Relaxed point defects in DyMgNi4 (F-43m)

Each is one defect in a periodic cell, named by the atoms that it adds and removes. Nearby atoms may have rearranged, and its site needn't be the most stable one. Unless it was free, the lattice is the bulk crystal's, which may come from another functional.

One interstitial H atom (Dy2HMg2Ni8, net moment 0.5 μB), relaxed in r2SCAN with the lattice free:
13
Lattice="-3.4954 0 3.4954 3.4954 0 3.4954 0 6.984 0" pbc="T T T"
Ni 0.865 4.369 0.873
Mg 1.743 1.735 1.751
Ni 2.622 4.369 2.629
Ni 0.865 6.085 2.629
Ni -0.833 0.787 2.67
Dy -0.004 3.487 3.499
Dy 3.491 6.966 3.499
Ni 0.825 0.787 4.328
Ni 2.662 2.683 4.328
Ni -0.874 6.085 4.368
H 1.743 1.735 5.246
Mg 1.743 5.227 5.246
Ni 0.825 2.683 6.165
